Relaxed structures from a DFT study of F at the coincidence interface of Mo(110) with TiN(001)

They can include metastable forms and reference structures, such as a clean host or a free molecule. Learned potentials proposed many of the starting structures, and made any amorphous part.

A periodic cell (FMo70N40Ti40), relaxed in r2SCAN with the first 32 atoms held:
151
Lattice="8.1857 0 0 1.819 10.29 0 0 0 22.2019" pbc="T T T"
N 4.09 0.006 18.455
N 6.087 2.063 18.514
N 3.911 8.24 18.514
N 8.182 0.006 18.633
Ti 6.169 0.065 18.627
Ti 4.034 2.012 18.583
Ti 6.021 4.099 18.626
Ti 3.978 6.204 18.626
Ti 5.964 8.291 18.583
Ti 3.829 10.238 18.627
N 2.019 2.012 18.674
Ti 8.172 2.114 18.725
N 4.009 4.093 18.707
N 8.087 4.115 18.713
Ti 1.993 4.153 18.685
N 1.911 6.188 18.713
N 5.989 6.21 18.707
Ti 8.005 6.15 18.685
Ti 1.826 8.189 18.725
N 7.979 8.291 18.674
Mo 4.085 3.926 20.912
Mo 5.914 6.377 20.912
Mo 2.296 1.406 21.02
Mo 7.702 8.897 21.02
Mo 7.676 1.219 21.227
Mo 5.025 1.287 21.184
Mo 6.89 3.856 21.203
Mo 3.109 6.447 21.203
Mo 4.973 9.016 21.184
Mo 2.322 9.084 21.227
Mo 1.296 3.853 21.275
Mo 8.702 6.45 21.275
Mo 4.09 0.017 1.06
Mo 3.175 2.618 1.107
Mo 5.877 2.593 1.096
Mo 4.999 5.161 1.089
Mo 4.117 7.734 1.096
Mo 6.82 7.707 1.11
Mo 1.368 0.059 1.155
Mo 0.457 2.567 1.169
Mo 2.302 5.158 1.152
Mo 7.694 5.169 1.15
Mo 9.537 7.76 1.169
Mo 8.629 10.267 1.155
Mo 2.288 1.308 3.341
Mo 4.99 1.318 3.344
Mo 5.893 6.462 3.35
Mo 5 9.028 3.349
Mo 7.705 9.037 3.343
Mo 7.711 1.315 3.36
Mo 1.354 3.885 3.36
Mo 4.094 3.886 3.351
Mo 6.807 3.89 3.352
Mo 3.183 6.453 3.35
Mo 8.634 6.462 3.36
Mo 2.283 9.024 3.362
Mo 1.354 0.046 5.561
Mo 4.086 0.034 5.564
Mo 6.814 0.037 5.557
Mo 3.178 2.62 5.575
Mo 5.897 2.608 5.566
Mo 8.644 2.611 5.556
Mo 2.27 5.19 5.568
Mo 4.991 5.181 5.589
Mo 7.708 5.182 5.573
Mo 6.812 7.738 5.578
Mo 4.096 7.765 5.581
Mo 9.529 7.755 5.56
Mo 2.291 1.334 7.75
Mo 7.729 1.316 7.774
Mo 5.038 1.394 7.782
Mo 1.327 3.87 7.785
Mo 4.092 3.92 7.817
Mo 6.885 3.932 7.774
Mo 3.081 6.437 7.782
Mo 5.866 6.45 7.826
Mo 8.63 6.528 7.805
Mo 4.941 8.983 7.762
Mo 2.264 9.072 7.782
Mo 7.706 9.063 7.761
Mo 1.573 0.034 9.926
Mo 6.561 0.117 9.904
Mo 6.504 7.931 9.903
Mo 8.41 2.384 10.004
Mo 1.681 7.887 9.985
Mo 3.793 2.152 10.053
Mo 5.726 3.991 10.091
Mo 2.255 4.42 10.103
Mo 7.872 5.758 10.097
Mo 4.214 6.215 10.093
F 5.641 10.217 10.271
Ti 6.099 2.035 12.141
N 5.983 8.221 12.128
N 3.856 10.278 12.125
N 7.955 10.28 12.099
Ti 9.996 10.279 12.132
N 4.037 2.029 12.206
Ti 1.998 2.068 12.189
N 8.15 2.063 12.193
Ti 4.008 4.115 12.237
Ti 8.103 4.093 12.244
Ti 6.02 6.143 12.216
Ti 1.915 6.171 12.204
N 1.865 8.214 12.185
Ti 3.917 8.228 12.167
Ti 8.022 8.209 12.174
N 1.972 4.124 12.277
N 6.045 4.08 12.254
N 8.06 6.136 12.259
N 3.974 6.184 12.255
Ti 5.923 10.261 12.302
Ti 4.04 2.048 14.326
N 6.096 2.047 14.298
N 1.998 2.053 14.336
Ti 8.146 2.054 14.312
Ti 3.963 6.178 14.347
Ti 1.866 8.222 14.297
N 3.913 8.226 14.29
Ti 5.967 8.214 14.326
N 8.008 8.224 14.324
N 1.82 10.282 14.298
Ti 3.85 10.281 14.303
N 5.915 10.277 14.304
Ti 7.973 10.286 14.286
Ti 1.962 4.118 14.369
N 4.004 4.111 14.369
Ti 6.047 4.099 14.35
N 8.097 4.107 14.368
N 1.914 6.17 14.36
N 6.009 6.163 14.358
Ti 8.052 6.161 14.361
Ti 5.909 10.288 16.409
N 2.036 0 16.461
Ti 8.184 -0.001 16.482
Ti 1.989 2.05 16.512
Ti 6.103 2.048 16.463
N 4.045 2.058 16.465
N 8.142 2.053 16.491
N 1.952 4.114 16.537
Ti 3.997 4.111 16.534
N 6.051 4.115 16.502
Ti 8.101 4.104 16.512
Ti 1.902 6.186 16.519
N 3.953 6.174 16.5
Ti 6.009 6.179 16.533
N 8.052 6.176 16.532
N 1.859 8.236 16.486
Ti 3.899 8.241 16.453
N 5.96 8.229 16.464
Ti 8.015 8.239 16.511
N 7.966 10.288 16.455

A periodic cell (FMo70N40Ti40), relaxed in r2SCAN with the first 32 atoms held:
151
Lattice="8.1857 0 0 1.819 10.29 0 0 0 22.2019" pbc="T T T"
N 4.09 0.006 18.455
N 6.087 2.063 18.514
N 3.911 8.24 18.514
N 8.182 0.006 18.633
Ti 6.169 0.065 18.627
Ti 4.034 2.012 18.583
Ti 6.021 4.099 18.626
Ti 3.978 6.204 18.626
Ti 5.964 8.291 18.583
Ti 3.829 10.238 18.627
N 2.019 2.012 18.674
Ti 8.172 2.114 18.725
N 4.009 4.093 18.707
N 8.087 4.115 18.713
Ti 1.993 4.153 18.685
N 1.911 6.188 18.713
N 5.989 6.21 18.707
Ti 8.005 6.15 18.685
Ti 1.826 8.189 18.725
N 7.979 8.291 18.674
Mo 4.085 3.926 20.912
Mo 5.914 6.377 20.912
Mo 2.296 1.406 21.02
Mo 7.702 8.897 21.02
Mo 7.676 1.219 21.227
Mo 5.025 1.287 21.184
Mo 6.89 3.856 21.203
Mo 3.109 6.447 21.203
Mo 4.973 9.016 21.184
Mo 2.322 9.084 21.227
Mo 1.296 3.853 21.275
Mo 8.702 6.45 21.275
Mo 3.178 2.59 1.113
Mo 5.882 2.567 1.096
Mo 4.998 5.137 1.092
Mo 4.121 7.71 1.1
Mo 6.824 7.68 1.108
Mo 5.909 10.283 1.062
Mo 1.367 0.033 1.156
Mo 0.461 2.537 1.17
Mo 2.305 5.131 1.15
Mo 7.696 5.141 1.155
Mo 9.542 7.732 1.172
Mo 8.628 10.239 1.158
Mo 5.008 8.974 3.344
Mo 7.71 8.987 3.348
Mo 2.294 1.258 3.351
Mo 4.997 1.265 3.354
Mo 7.714 1.269 3.368
Mo 1.363 3.833 3.362
Mo 4.105 3.833 3.353
Mo 6.812 3.841 3.353
Mo 3.19 6.407 3.357
Mo 5.904 6.409 3.352
Mo 8.641 6.41 3.364
Mo 2.287 8.981 3.362
Mo 0.464 2.538 5.563
Mo 5.897 2.521 5.595
Mo 3.179 2.554 5.579
Mo 2.287 5.106 5.574
Mo 5.006 5.108 5.597
Mo 7.723 5.102 5.563
Mo 4.106 7.679 5.558
Mo 6.812 7.674 5.588
Mo 9.535 7.681 5.564
Mo 3.188 10.245 5.564
Mo 8.646 10.239 5.568
Mo 5.922 10.262 5.585
Mo 5.01 1.237 7.738
Mo 2.268 1.236 7.768
Mo 7.743 1.21 7.787
Mo 1.353 3.789 7.798
Mo 4.123 3.846 7.848
Mo 6.898 3.828 7.797
Mo 3.124 6.363 7.761
Mo 5.918 6.359 7.831
Mo 8.668 6.418 7.786
Mo 7.711 8.942 7.794
Mo 2.288 8.962 7.766
Mo 4.967 8.899 7.855
Mo 3.301 2.4 9.85
Mo 3.598 10.094 9.936
Mo 8.583 10.166 9.906
Mo 8.318 2.466 9.971
Mo 1.636 7.905 10.023
F 5.005 1.113 10.133
Mo 5.824 4.182 10.13
Mo 2.077 4.626 10.103
Mo 7.765 5.853 10.115
Mo 4.238 6.33 10.098
Mo 6.212 8.226 10.064
Ti 4.08 0.043 11.982
Ti 0.014 0.029 12.125
N 2.038 0.029 12.149
N 6.161 0.026 12.147
Ti 6.082 2.081 12.132
Ti 3.906 8.272 12.136
Ti 1.972 2.095 12.156
N 4.002 2.105 12.187
N 8.134 2.095 12.18
Ti 8.086 4.135 12.2
Ti 3.972 4.158 12.205
N 1.857 8.236 12.215
Ti 7.998 8.243 12.15
N 5.964 8.281 12.215
N 6.022 4.131 12.265
N 1.936 4.178 12.264
Ti 1.893 6.215 12.282
N 3.953 6.227 12.266
Ti 5.991 6.205 12.263
N 8.023 6.188 12.288
N 4.085 0.029 14.215
Ti 2.045 0.018 14.277
Ti 6.135 0.024 14.305
N 8.178 0.024 14.291
N 1.991 2.08 14.318
Ti 4.03 2.076 14.332
N 6.088 2.079 14.261
Ti 8.131 2.08 14.301
Ti 6.029 4.12 14.343
Ti 1.85 8.26 14.322
N 3.904 8.261 14.298
Ti 5.957 8.284 14.303
N 7.997 8.258 14.326
Ti 1.951 4.142 14.363
N 3.99 4.14 14.358
N 8.082 4.138 14.362
N 1.901 6.199 14.379
Ti 3.955 6.211 14.355
N 5.994 6.199 14.374
Ti 8.03 6.194 14.375
N 2.038 0.016 16.448
Ti 4.089 0.018 16.436
Ti 6.094 2.06 16.445
N 6.137 0.016 16.454
Ti 8.18 0.017 16.48
Ti 1.987 2.062 16.499
N 4.04 2.069 16.464
N 8.138 2.067 16.486
N 1.946 4.127 16.533
Ti 3.99 4.123 16.536
N 6.045 4.132 16.499
Ti 8.095 4.116 16.521
Ti 1.896 6.199 16.509
N 3.948 6.189 16.505
Ti 6.003 6.196 16.53
N 8.045 6.191 16.538
N 1.855 8.253 16.495
Ti 3.896 8.26 16.462
N 5.953 8.251 16.454
Ti 8.007 8.26 16.514

A periodic cell (FMo70N40Ti40), relaxed in r2SCAN with the first 32 atoms held:
151
Lattice="8.1857 0 0 1.819 10.29 0 0 0 22.2019" pbc="T T T"
N 4.09 0.006 18.455
N 6.087 2.063 18.514
N 3.911 8.24 18.514
N 8.182 0.006 18.633
Ti 6.169 0.065 18.627
Ti 4.034 2.012 18.583
Ti 6.021 4.099 18.626
Ti 3.978 6.204 18.626
Ti 5.964 8.291 18.583
Ti 3.829 10.238 18.627
N 2.019 2.012 18.674
Ti 8.172 2.114 18.725
N 4.009 4.093 18.707
N 8.087 4.115 18.713
Ti 1.993 4.153 18.685
N 1.911 6.188 18.713
N 5.989 6.21 18.707
Ti 8.005 6.15 18.685
Ti 1.826 8.189 18.725
N 7.979 8.291 18.674
Mo 4.085 3.926 20.912
Mo 5.914 6.377 20.912
Mo 2.296 1.406 21.02
Mo 7.702 8.897 21.02
Mo 7.676 1.219 21.227
Mo 5.025 1.287 21.184
Mo 6.89 3.856 21.203
Mo 3.109 6.447 21.203
Mo 4.973 9.016 21.184
Mo 2.322 9.084 21.227
Mo 1.296 3.853 21.275
Mo 8.702 6.45 21.275
Mo 3.184 2.573 1.106
Mo 5.888 2.55 1.097
Mo 2.313 5.117 1.143
Mo 5.006 5.121 1.089
Mo 7.705 5.128 1.146
Mo 4.127 7.694 1.09
Mo 6.828 7.668 1.105
Mo 5.918 10.267 1.061
Mo 1.377 0.014 1.159
Mo 0.467 2.522 1.166
Mo 9.548 7.718 1.168
Mo 8.635 10.224 1.152
Mo 2.308 1.225 3.342
Mo 5.014 1.23 3.345
Mo 4.117 3.802 3.341
Mo 6.826 3.805 3.344
Mo 3.202 6.381 3.339
Mo 5.919 6.383 3.341
Mo 5.024 8.948 3.349
Mo 7.727 8.952 3.345
Mo 7.73 1.235 3.356
Mo 1.375 3.801 3.354
Mo 8.652 6.381 3.352
Mo 2.297 8.951 3.356
Mo 0.486 2.476 5.545
Mo 2.303 5.065 5.536
Mo 3.214 2.493 5.569
Mo 5.932 2.494 5.566
Mo 5.013 5.075 5.557
Mo 7.733 5.053 5.566
Mo 1.367 7.637 5.553
Mo 4.119 7.639 5.557
Mo 6.846 7.63 5.588
Mo 3.195 10.212 5.559
Mo 5.944 10.198 5.564
Mo 8.648 10.198 5.582
Mo 2.333 1.185 7.747
Mo 6.862 3.758 7.715
Mo 3.16 6.315 7.729
Mo 8.744 6.312 7.747
Mo 7.737 1.144 7.775
Mo 1.397 3.697 7.752
Mo 4.129 3.764 7.761
Mo 5.948 6.315 7.818
Mo 2.297 8.928 7.78
Mo 4.959 8.854 7.772
Mo 5.03 1.167 7.858
Mo 7.736 8.838 7.864
Mo 0.382 2.103 9.949
Mo 6.392 0.139 9.986
Mo 3.777 2.073 10.02
Mo 5.557 4.161 10.035
Mo 2.315 4.631 9.951
Mo 7.683 6.407 10.047
Mo 1.703 7.872 10.044
Mo 3.553 10.25 9.996
Mo 4.252 6.455 10.074
Mo 6.082 8.418 10.106
F 7.778 4.226 10.352
Ti 8.159 0.043 12.147
Ti 4.069 0.083 12.138
Ti 6.069 2.115 12.138
N 2.013 0.052 12.18
N 6.131 0.073 12.177
Ti 1.977 2.142 12.157
N 4.007 2.119 12.202
N 8.121 2.141 12.156
N 1.914 4.201 12.166
Ti 3.958 4.193 12.169
N 6.014 4.163 12.193
Ti 1.881 6.226 12.201
N 8.009 6.219 12.244
N 1.833 8.275 12.203
Ti 3.872 8.295 12.209
N 5.933 8.329 12.239
Ti 7.989 8.303 12.191
Ti 5.972 6.237 12.251
N 3.939 6.25 12.268
Ti 8.073 4.181 12.402
Ti 2.021 0.046 14.299
N 8.166 0.045 14.301
N 4.073 0.051 14.273
Ti 6.124 0.052 14.286
N 1.978 2.105 14.323
Ti 4.025 2.098 14.305
N 6.074 2.102 14.284
Ti 8.125 2.095 14.332
N 3.978 4.16 14.346
Ti 1.839 8.276 14.316
N 3.89 8.277 14.317
Ti 5.939 8.292 14.315
N 7.984 8.279 14.338
Ti 1.944 4.163 14.358
Ti 6.011 4.153 14.351
N 8.073 4.159 14.4
N 1.888 6.221 14.359
Ti 3.936 6.224 14.367
N 5.979 6.221 14.374
Ti 8.023 6.225 14.383
Ti 4.081 0.027 16.443
N 6.132 0.026 16.45
N 2.03 0.027 16.457
Ti 8.174 0.027 16.491
Ti 1.982 2.076 16.516
N 4.033 2.082 16.456
Ti 6.09 2.075 16.459
N 8.132 2.077 16.502
N 1.944 4.138 16.53
Ti 3.983 4.135 16.532
N 6.032 4.143 16.504
Ti 8.086 4.129 16.458
Ti 1.891 6.207 16.518
N 3.939 6.197 16.506
Ti 5.994 6.205 16.534
N 8.039 6.203 16.545
N 1.849 8.261 16.495
Ti 3.884 8.265 16.46
N 5.947 8.26 16.463
Ti 8.005 8.267 16.509

A periodic cell (FMo70N40Ti40), relaxed in r2SCAN with the first 32 atoms held:
151
Lattice="8.1857 0 0 1.819 10.29 0 0 0 22.2019" pbc="T T T"
N 4.09 0.006 18.455
N 6.087 2.063 18.514
N 3.911 8.24 18.514
N 8.182 0.006 18.633
Ti 6.169 0.065 18.627
Ti 4.034 2.012 18.583
Ti 6.021 4.099 18.626
Ti 3.978 6.204 18.626
Ti 5.964 8.291 18.583
Ti 3.829 10.238 18.627
N 2.019 2.012 18.674
Ti 8.172 2.114 18.725
N 4.009 4.093 18.707
N 8.087 4.115 18.713
Ti 1.993 4.153 18.685
N 1.911 6.188 18.713
N 5.989 6.21 18.707
Ti 8.005 6.15 18.685
Ti 1.826 8.189 18.725
N 7.979 8.291 18.674
Mo 4.085 3.926 20.912
Mo 5.914 6.377 20.912
Mo 2.296 1.406 21.02
Mo 7.702 8.897 21.02
Mo 7.676 1.219 21.227
Mo 5.025 1.287 21.184
Mo 6.89 3.856 21.203
Mo 3.109 6.447 21.203
Mo 4.973 9.016 21.184
Mo 2.322 9.084 21.227
Mo 1.296 3.853 21.275
Mo 8.702 6.45 21.275
Mo 4.089 0.005 1.063
Mo 3.175 2.601 1.107
Mo 5.879 2.578 1.095
Mo 2.3 5.142 1.148
Mo 4.997 5.147 1.091
Mo 7.695 5.158 1.147
Mo 4.116 7.72 1.095
Mo 6.819 7.696 1.107
Mo 1.368 0.044 1.157
Mo 0.456 2.549 1.166
Mo 9.54 7.748 1.167
Mo 8.625 10.253 1.155
Mo 2.282 1.285 3.347
Mo 4.987 1.292 3.346
Mo 4.094 3.862 3.341
Mo 6.807 3.861 3.349
Mo 5.898 6.434 3.342
Mo 5.005 9.001 3.346
Mo 7.71 9.009 3.347
Mo 7.715 1.287 3.361
Mo 1.359 3.859 3.354
Mo 3.186 6.434 3.35
Mo 8.634 6.437 3.355
Mo 2.278 9.007 3.362
Mo 5.892 2.583 5.546
Mo 4.095 7.708 5.548
Mo 4.085 -0.001 5.551
Mo 3.175 2.581 5.586
Mo 8.631 2.566 5.559
Mo 2.272 5.14 5.556
Mo 4.995 5.145 5.58
Mo 7.718 5.148 5.557
Mo 6.811 7.711 5.588
Mo 9.542 7.722 5.562
Mo 3.191 10.287 5.577
Mo 8.617 10.289 5.574
Mo 7.703 1.296 7.725
Mo 2.273 1.308 7.781
Mo 4.99 1.339 7.812
Mo 1.329 3.842 7.779
Mo 4.083 3.899 7.822
Mo 6.864 3.873 7.757
Mo 3.126 6.414 7.757
Mo 5.907 6.389 7.819
Mo 8.655 6.447 7.77
Mo 4.991 8.946 7.816
Mo 2.274 8.998 7.759
Mo 7.717 8.99 7.792
Mo 6.049 0.163 9.939
Mo 8.317 2.551 9.946
Mo 1.66 7.687 9.915
Mo 3.982 10.145 9.943
Mo 3.773 2.079 10.08
Mo 5.74 4.024 10.083
Mo 2.213 4.478 10.079
Mo 7.801 5.789 10.069
Mo 4.261 6.258 10.081
Mo 6.226 8.214 10.07
F 8.211 0.262 10.323
Ti 4.096 0.005 12.089
N 8.146 2.068 12.148
Ti 3.908 8.241 12.135
Ti 8.023 8.223 12.131
N 1.858 8.251 12.1
N 2.038 0.01 12.165
N 6.15 0.011 12.167
Ti 1.987 2.093 12.17
N 4.026 2.061 12.225
Ti 6.093 2.067 12.162
Ti 3.991 4.144 12.216
Ti 8.102 4.114 12.18
Ti 1.905 6.196 12.184
Ti 6.016 6.16 12.215
N 5.98 8.243 12.218
N 1.96 4.148 12.268
N 6.038 4.1 12.26
N 3.969 6.206 12.257
N 8.045 6.161 12.26
Ti 0.002 0.002 12.36
Ti 2.055 0.003 14.313
N 4.093 0.007 14.261
Ti 6.13 0.01 14.314
N 2 2.07 14.332
Ti 4.041 2.061 14.308
N 6.094 2.065 14.3
Ti 8.145 2.078 14.322
Ti 3.963 6.193 14.35
Ti 1.857 8.231 14.306
N 3.909 8.241 14.29
Ti 5.964 8.244 14.299
N 8.004 8.236 14.32
N 8.185 0.008 14.36
Ti 1.959 4.133 14.366
N 4 4.126 14.362
Ti 6.041 4.114 14.352
N 8.094 4.127 14.354
N 1.91 6.183 14.351
N 6.003 6.181 14.361
Ti 8.044 6.176 14.361
Ti 4.09 0.006 16.439
Ti 8.184 0.007 16.433
N 2.044 0.008 16.466
N 6.137 0.006 16.465
Ti 1.99 2.06 16.512
N 4.044 2.064 16.459
Ti 6.104 2.058 16.462
N 8.142 2.066 16.498
N 1.951 4.123 16.531
Ti 3.993 4.119 16.537
N 6.049 4.125 16.501
Ti 8.101 4.115 16.515
Ti 1.899 6.192 16.512
N 3.952 6.181 16.499
Ti 6.008 6.188 16.535
N 8.05 6.184 16.529
N 1.858 8.239 16.49
Ti 3.897 8.246 16.462
N 5.957 8.241 16.455
Ti 8.011 8.245 16.516

A periodic cell (FMo69N40Ti40), relaxed in r2SCAN with the first 32 atoms held:
150
Lattice="8.1857 0 0 1.819 10.29 0 0 0 22.2019" pbc="T T T"
N 4.09 0.006 18.455
N 6.087 2.063 18.514
N 3.911 8.24 18.514
N 8.182 0.006 18.633
Ti 6.169 0.065 18.627
Ti 4.034 2.012 18.583
Ti 6.021 4.099 18.626
Ti 3.978 6.204 18.626
Ti 5.964 8.291 18.583
Ti 3.829 10.238 18.627
N 2.019 2.012 18.674
Ti 8.172 2.114 18.725
N 4.009 4.093 18.707
N 8.087 4.115 18.713
Ti 1.993 4.153 18.685
N 1.911 6.188 18.713
N 5.989 6.21 18.707
Ti 8.005 6.15 18.685
Ti 1.826 8.189 18.725
N 7.979 8.291 18.674
Mo 4.085 3.926 20.912
Mo 5.914 6.377 20.912
Mo 2.296 1.406 21.02
Mo 7.702 8.897 21.02
Mo 7.676 1.219 21.227
Mo 5.025 1.287 21.184
Mo 6.89 3.856 21.203
Mo 3.109 6.447 21.203
Mo 4.973 9.016 21.184
Mo 2.322 9.084 21.227
Mo 1.296 3.853 21.275
Mo 8.702 6.45 21.275
Mo 4.101 0.009 1.071
Mo 3.187 2.609 1.12
Mo 5.889 2.584 1.104
Mo 5.01 5.157 1.098
Mo 4.127 7.728 1.105
Mo 6.831 7.705 1.12
Mo 1.379 0.049 1.169
Mo 0.47 2.56 1.179
Mo 2.313 5.153 1.154
Mo 7.705 5.163 1.159
Mo 9.549 7.754 1.182
Mo 8.64 10.261 1.165
Mo 2.314 1.29 3.359
Mo 5.014 1.304 3.363
Mo 7.736 1.302 3.375
Mo 1.378 3.87 3.372
Mo 4.115 3.872 3.355
Mo 6.823 3.878 3.364
Mo 3.212 6.439 3.369
Mo 5.918 6.452 3.368
Mo 8.654 6.454 3.371
Mo 2.306 9.018 3.377
Mo 5.026 9.013 3.375
Mo 7.725 9.023 3.372
Mo 1.403 0.016 5.602
Mo 6.835 0.013 5.591
Mo 0.49 2.588 5.561
Mo 3.214 2.6 5.597
Mo 5.928 2.595 5.576
Mo 2.309 5.168 5.568
Mo 5.032 5.176 5.624
Mo 7.75 5.165 5.576
Mo 1.379 7.743 5.582
Mo 6.839 7.731 5.633
Mo 4.13 7.754 5.606
Mo 5.936 10.288 5.628
Mo 2.336 1.306 7.798
Mo 7.754 1.289 7.778
Mo 5.073 1.412 7.83
Mo 1.374 3.837 7.787
Mo 4.11 3.896 7.85
Mo 6.934 3.913 7.768
Mo 3.149 6.442 7.774
Mo 8.699 6.496 7.792
Mo 7.77 8.981 7.833
Mo 2.31 9.064 7.809
Mo 5.915 6.374 7.857
Mo 5.009 9.011 7.91
F 6.499 9.064 9.605
Mo 6.562 0.169 9.899
Mo 1.584 0.112 9.973
Mo 3.719 2.09 10.031
Mo 8.361 2.388 10.015
Mo 1.788 7.868 10.005
Mo 5.798 4.092 10.1
Mo 2.192 4.513 10.108
Mo 7.972 5.685 10.054
Mo 4.157 6.149 10.128
Ti 6.069 2.047 12.113
Ti 7.952 8.22 12.114
N 3.822 10.283 12.11
Ti 5.879 10.271 12.058
N 7.927 10.274 12.059
Ti 9.967 10.283 12.132
N 4.013 2.046 12.185
Ti 1.981 2.095 12.159
N 8.123 2.086 12.201
Ti 3.993 4.117 12.248
N 6.03 4.097 12.246
Ti 8.08 4.124 12.226
Ti 1.89 6.194 12.237
N 8.018 6.172 12.185
N 1.839 8.226 12.183
Ti 3.916 8.235 12.189
N 5.938 8.233 12.197
N 1.955 4.143 12.274
N 3.952 6.189 12.26
Ti 5.999 6.191 12.254
Ti 2.026 0.002 14.246
N 4.074 0.004 14.211
Ti 6.122 0.001 14.261
N 8.167 0.003 14.286
Ti 4.029 2.043 14.287
N 1.983 2.059 14.319
N 6.077 2.052 14.273
Ti 8.127 2.061 14.309
Ti 6.032 4.1 14.336
Ti 3.949 6.189 14.346
Ti 8.029 6.185 14.33
Ti 1.84 8.24 14.286
N 3.888 8.241 14.288
Ti 5.944 8.244 14.344
N 7.99 8.236 14.284
Ti 1.947 4.12 14.368
N 3.989 4.117 14.367
N 8.08 4.124 14.359
N 1.895 6.18 14.36
N 5.988 6.174 14.356
N 2.031 0.006 16.442
Ti 4.084 0.002 16.429
N 6.134 0.005 16.437
N 4.037 2.058 16.446
Ti 3.894 8.248 16.447
Ti 8.173 0.005 16.478
Ti 6.093 2.046 16.452
Ti 1.983 2.053 16.507
N 8.134 2.057 16.484
N 1.943 4.119 16.533
Ti 3.988 4.114 16.53
N 6.043 4.12 16.497
Ti 8.092 4.108 16.51
Ti 1.89 6.19 16.508
N 3.944 6.178 16.501
Ti 6.003 6.187 16.514
N 8.043 6.182 16.521
N 1.849 8.243 16.479
N 5.95 8.241 16.468
Ti 8.001 8.25 16.495

A periodic cell (FMo70N40Ti40), relaxed in r2SCAN with the first 32 atoms held:
151
Lattice="8.1857 0 0 1.819 10.29 0 0 0 22.2019" pbc="T T T"
N 4.09 0.006 18.455
N 6.087 2.063 18.514
N 3.911 8.24 18.514
N 8.182 0.006 18.633
Ti 6.169 0.065 18.627
Ti 4.034 2.012 18.583
Ti 6.021 4.099 18.626
Ti 3.978 6.204 18.626
Ti 5.964 8.291 18.583
Ti 3.829 10.238 18.627
N 2.019 2.012 18.674
Ti 8.172 2.114 18.725
N 4.009 4.093 18.707
N 8.087 4.115 18.713
Ti 1.993 4.153 18.685
N 1.911 6.188 18.713
N 5.989 6.21 18.707
Ti 8.005 6.15 18.685
Ti 1.826 8.189 18.725
N 7.979 8.291 18.674
Mo 4.085 3.926 20.912
Mo 5.914 6.377 20.912
Mo 2.296 1.406 21.02
Mo 7.702 8.897 21.02
Mo 7.676 1.219 21.227
Mo 5.025 1.287 21.184
Mo 6.89 3.856 21.203
Mo 3.109 6.447 21.203
Mo 4.973 9.016 21.184
Mo 2.322 9.084 21.227
Mo 1.296 3.853 21.275
Mo 8.702 6.45 21.275
Mo 3.181 2.595 1.109
Mo 5.886 2.572 1.093
Mo 2.308 5.136 1.148
Mo 5.002 5.141 1.09
Mo 4.124 7.713 1.097
Mo 6.826 7.685 1.106
Mo 5.913 10.287 1.06
Mo 1.371 0.037 1.155
Mo 0.464 2.543 1.168
Mo 7.699 5.148 1.151
Mo 9.546 7.737 1.171
Mo 8.632 10.245 1.155
Mo 2.299 1.266 3.346
Mo 5.003 1.275 3.347
Mo 4.11 3.844 3.346
Mo 5.013 8.983 3.341
Mo 7.717 8.996 3.343
Mo 7.722 1.277 3.361
Mo 1.368 3.844 3.355
Mo 6.817 3.85 3.35
Mo 3.196 6.415 3.355
Mo 5.911 6.418 3.35
Mo 8.647 6.418 3.359
Mo 2.294 8.987 3.359
Mo 5.911 2.539 5.577
Mo 0.474 2.55 5.554
Mo 3.186 2.569 5.569
Mo 2.295 5.122 5.568
Mo 5.015 5.122 5.589
Mo 7.736 5.114 5.565
Mo 4.114 7.694 5.562
Mo 6.822 7.687 5.583
Mo 9.542 7.697 5.559
Mo 3.197 10.262 5.562
Mo 5.927 10.275 5.571
Mo 8.654 10.251 5.557
Mo 4.988 1.256 7.733
Mo 3.127 6.383 7.749
Mo 2.301 1.246 7.764
Mo 7.749 1.229 7.766
Mo 1.379 3.789 7.795
Mo 6.91 3.849 7.77
Mo 4.139 3.855 7.806
Mo 5.929 6.38 7.829
Mo 8.683 6.44 7.787
Mo 4.96 8.903 7.847
Mo 2.292 8.996 7.765
Mo 7.705 8.967 7.776
Mo 8.477 2.446 9.917
Mo 8.462 10.136 9.903
Mo 3.487 2.23 9.963
Mo 1.605 7.972 10.017
Mo 3.651 10.153 9.958
Mo 5.78 4.228 10.089
Mo 2.182 4.563 10.087
Mo 7.796 5.847 10.106
Mo 4.245 6.326 10.085
Mo 6.257 8.282 10.051
F 5.733 2.008 10.272
Ti 4.076 0.028 12.098
N 6.141 0.03 12.127
Ti 8.184 0.026 12.144
N 4.009 2.083 12.138
N 8.11 2.094 12.119
N 2.024 0.024 12.164
Ti 1.963 2.096 12.153
Ti 8.089 4.126 12.202
Ti 3.976 4.162 12.24
Ti 1.889 6.205 12.25
Ti 5.998 6.201 12.23
N 1.855 8.235 12.2
Ti 7.995 8.224 12.162
Ti 3.907 8.266 12.159
N 5.966 8.271 12.213
Ti 6.08 2.075 12.329
N 6.023 4.118 12.25
N 1.946 4.162 12.261
N 3.954 6.228 12.255
N 8.031 6.176 12.277
N 4.082 0.02 14.249
Ti 2.035 0.013 14.278
Ti 6.135 0.01 14.313
N 8.174 0.018 14.297
N 1.987 2.076 14.322
Ti 4.019 2.072 14.317
N 6.083 2.071 14.333
Ti 8.137 2.076 14.302
N 7.997 8.248 14.326
Ti 1.853 8.251 14.314
N 3.901 8.257 14.298
Ti 5.952 8.264 14.305
Ti 1.948 4.141 14.365
N 3.987 4.138 14.368
Ti 6.029 4.13 14.363
N 8.083 4.134 14.362
N 1.901 6.191 14.37
Ti 3.951 6.206 14.352
N 5.994 6.194 14.368
Ti 8.033 6.187 14.369
N 2.035 0.013 16.448
Ti 4.083 0.013 16.439
Ti 6.094 2.059 16.423
N 6.137 0.009 16.46
Ti 8.181 0.012 16.492
Ti 1.983 2.062 16.502
N 4.032 2.068 16.464
N 8.14 2.065 16.492
N 1.944 4.125 16.533
Ti 3.988 4.122 16.534
N 6.043 4.132 16.508
Ti 8.095 4.116 16.519
Ti 1.895 6.195 16.512
N 3.947 6.186 16.504
Ti 6.003 6.194 16.536
N 8.045 6.188 16.535
N 1.854 8.249 16.494
N 5.952 8.247 16.455
Ti 3.893 8.256 16.462
Ti 8.008 8.254 16.513
